Relaxed structures: Fm-3m CaS(100) on P63/mmc MoSe2(0001)

3 cells of CaS(100) on 5 of MoSe2(0001), with [001] along [1-100]; the film is strained by +0.9% and −2.9% in the plane and +0.6% along its normal. The learned potential PET-MAD placed the film on the substrate, for up to three pairs of terminations. DFT then relaxed up to 6 Å on each side of the interface, with the rest of the substrate held and the rest of the film rigid, and the same atoms of each slab alone.

The interface (21 Ca, 20 Mo, 21 S and 40 Se atoms), relaxed in r2SCAN+rVV10:
102
Lattice="0 5.733 0 -8.2749 -2.8665 0 0 0 57.6" pbc="T T F"
Se -6.615 -1.911 7.089
Se -8.27 0.955 7.089
Se -4.96 0.955 7.089
Se -1.65 0.955 7.089
Se -3.305 3.822 7.089
Mo -8.272 -0.956 8.744
Mo -4.962 -0.956 8.744
Mo -6.617 1.91 8.744
Mo -3.307 1.91 8.744
Mo -1.652 4.777 8.744
Se -6.617 -1.912 10.393
Se -8.273 0.954 10.393
Se -4.963 0.954 10.393
Se -1.653 0.954 10.393
Se -3.308 3.821 10.393
Se -4.965 -0.956 13.678
Se -6.62 1.911 13.678
Se -3.31 1.911 13.678
Se 0 1.911 13.678
Se -1.655 4.777 13.678
Mo -6.62 -1.911 15.337
Mo -4.965 0.956 15.337
Mo -1.655 0.956 15.337
Mo -3.31 3.822 15.337
Mo 0 3.822 15.337
Se -4.965 -0.956 16.996
Se -6.62 1.911 16.996
Se -3.31 1.911 16.996
Se 0 1.911 16.996
Se -1.655 4.777 16.996
Se -6.62 -1.911 20.241
Se -4.965 0.956 20.241
Se -1.655 0.956 20.241
Se -3.31 3.822 20.241
Se 0 3.822 20.241
Mo -4.965 -0.956 21.9
Mo -6.62 1.911 21.9
Mo -3.31 1.911 21.9
Mo 0 1.911 21.9
Mo -1.655 4.777 21.9
Se -6.62 -1.911 23.559
Se -4.965 0.956 23.559
Se -1.655 0.956 23.559
Se -3.31 3.822 23.559
Se 0 3.822 23.559
Se -8.272 -0.93 26.795
Se -4.967 -0.939 26.799
Se -6.618 1.929 26.799
Se -3.314 1.935 26.796
Se -1.656 4.806 26.795
Mo -1.655 0.989 28.446
Mo -6.622 -1.896 28.456
Mo -4.964 0.969 28.456
Mo -3.309 3.846 28.452
Mo -0.001 3.849 28.45
Se -8.273 -0.926 30.107
Se -4.968 -0.949 30.112
Se -6.616 1.92 30.112
Se -3.313 1.936 30.108
Se -1.656 4.817 30.102
S -7.285 -2.352 33.38
Ca -7.283 0.513 33.42
S -4.526 0.521 33.382
Ca -1.768 0.501 33.418
Ca -4.527 3.383 33.421
S -1.768 3.361 33.373
Ca -7.284 -2.356 36.216
S -7.284 0.51 36.228
Ca -4.526 0.512 36.217
S -1.767 0.505 36.227
S -4.525 3.379 36.228
Ca -1.767 3.372 36.215
S -7.283 -2.358 39.069
Ca -7.283 0.509 39.069
S -4.525 0.509 39.069
Ca -1.767 0.509 39.069
Ca -4.525 3.375 39.069
S -1.767 3.375 39.069
Ca -7.283 -2.358 41.929
S -7.283 0.509 41.929
Ca -4.525 0.509 41.929
S -1.767 0.509 41.929
S -4.525 3.375 41.929
Ca -1.767 3.375 41.929
S -7.283 -2.358 44.789
Ca -7.283 0.509 44.789
S -4.525 0.509 44.789
Ca -1.767 0.509 44.789
Ca -4.525 3.375 44.789
S -1.767 3.375 44.789
S -7.278 0.509 47.623
S -1.762 0.509 47.623
S -4.52 3.376 47.623
Ca -7.278 -2.355 47.654
Ca -4.519 0.512 47.654
Ca -1.761 3.378 47.654
Ca -7.279 0.509 50.428
Ca -1.763 0.508 50.428
Ca -4.521 3.375 50.428
S -7.279 -2.357 50.513
S -4.521 0.509 50.513
S -1.762 3.376 50.513

The strained slab of Fm-3m CaS(100) alone (21 Ca and 21 S atoms), relaxed in r2SCAN+rVV10:
42
Lattice="0 5.733 0 -8.2749 -2.8665 0 0 0 30.24" pbc="T T F"
S -7.283 -2.357 6.537
S -4.524 0.51 6.537
S -1.766 3.377 6.537
Ca -7.283 0.51 6.632
Ca -1.766 0.51 6.632
Ca -4.524 3.377 6.632
Ca -7.284 -2.356 9.398
S -7.284 0.511 9.42
Ca -4.526 0.51 9.399
S -1.767 0.511 9.42
S -4.526 3.377 9.42
Ca -1.767 3.377 9.398
S -7.285 -2.355 12.259
Ca -7.285 0.511 12.259
S -4.527 0.511 12.259
Ca -1.768 0.511 12.259
Ca -4.527 3.378 12.259
S -1.768 3.378 12.259
Ca -7.285 -2.355 15.119
S -7.285 0.511 15.119
Ca -4.527 0.511 15.119
S -1.768 0.511 15.119
S -4.527 3.378 15.119
Ca -1.768 3.378 15.119
S -7.285 -2.355 17.978
Ca -7.285 0.511 17.978
S -4.527 0.511 17.978
Ca -1.768 0.511 17.978
Ca -4.527 3.378 17.978
S -1.768 3.378 17.978
Ca -7.279 -2.352 20.843
S -7.28 0.512 20.813
Ca -4.521 0.514 20.843
S -1.764 0.512 20.813
S -4.522 3.378 20.813
Ca -1.763 3.381 20.843
Ca -7.281 0.511 23.617
Ca -1.764 0.511 23.617
Ca -4.523 3.377 23.617
S -7.281 -2.355 23.702
S -4.522 0.512 23.702
S -1.764 3.378 23.702
